Relaxed point defects in CuFeO2 (R-3m)

Each is one defect in a periodic cell, named by the atoms that it adds and removes. Nearby atoms may have rearranged, and its site needn't be the most stable one. Unless it was free, the lattice is the bulk crystal's, which may come from another functional.

One O vacancy (Cu20Fe20O39), relaxed in r2SCAN+U:
79
Lattice="0 10.5544 0.001 7.5803 6.1573 5.7118 7.5803 -6.1573 -5.7118" pbc="T T T"
Cu 7.58 4.583 -5.484
O 6.039 -3.512 -3.888
O 9.121 -3.512 -3.888
O 7.58 -0.865 -3.891
O 6.064 1.764 -3.89
O 9.097 1.764 -3.89
Fe 4.538 0.877 -2.857
Fe 7.58 0.883 -2.86
Fe 10.622 0.877 -2.857
Fe 6.053 3.506 -2.866
Fe 9.107 3.506 -2.866
Fe 7.58 6.113 -2.924
Fe 4.547 6.161 -2.853
Fe 10.613 6.161 -2.853
Fe 6.076 -1.766 -2.844
Fe 9.084 -1.766 -2.844
O 7.58 2.678 -1.86
O 6.104 5.228 -1.883
O 9.057 5.228 -1.883
O 3.019 -0.024 -1.826
O 6.06 0.011 -1.831
O 9.101 0.011 -1.831
O 12.141 -0.024 -1.826
O 4.525 2.615 -1.819
O 10.636 2.615 -1.819
O 3.038 5.263 -1.831
O 12.123 5.263 -1.831
O 4.546 7.907 -1.82
O 10.615 7.907 -1.82
O 7.58 7.982 -1.814
Cu 6.072 0.004 -0.002
Cu 9.089 0.004 -0.002
Cu 1.481 2.589 0.006
Cu 4.554 2.627 0
Cu 10.607 2.627 0
Cu 13.68 2.589 0.006
Cu 7.58 2.693 -0.017
Cu 6.137 5.245 -0.027
Cu 9.024 5.245 -0.027
Cu 3.037 5.281 -0.001
Cu 12.124 5.281 -0.001
Cu 1.513 7.936 0.001
Cu 4.559 7.902 0.004
Cu 7.58 7.932 0.006
Cu 10.601 7.902 0.004
Cu 13.647 7.936 0.001
Cu 2.971 10.543 0.003
Cu 12.19 10.543 0.003
O 4.552 2.634 1.822
O 7.58 2.647 1.817
O 10.608 2.634 1.822
O 3.035 5.283 1.829
O 6.082 5.284 1.819
O 9.079 5.284 1.819
O 12.125 5.283 1.829
O 4.562 7.908 1.829
O 7.58 7.898 1.834
O 10.598 7.908 1.829
O 3.027 10.558 1.826
O 6.065 10.558 1.829
O 9.096 10.558 1.829
O 12.134 10.558 1.826
Fe 4.549 4.392 2.839
Fe 10.611 4.392 2.839
Fe 7.58 9.664 2.847
Fe 7.58 4.411 2.887
Fe 6.082 7.022 2.887
Fe 9.079 7.022 2.887
Fe 4.555 9.66 2.855
Fe 10.606 9.66 2.855
Fe 6.069 12.318 2.855
Fe 9.092 12.318 2.855
O 6.073 8.789 3.893
O 9.088 8.789 3.893
O 7.58 11.425 3.879
O 6.061 14.071 3.889
O 9.099 14.071 3.889
O 7.58 6.151 3.977
Cu 7.58 11.446 5.706
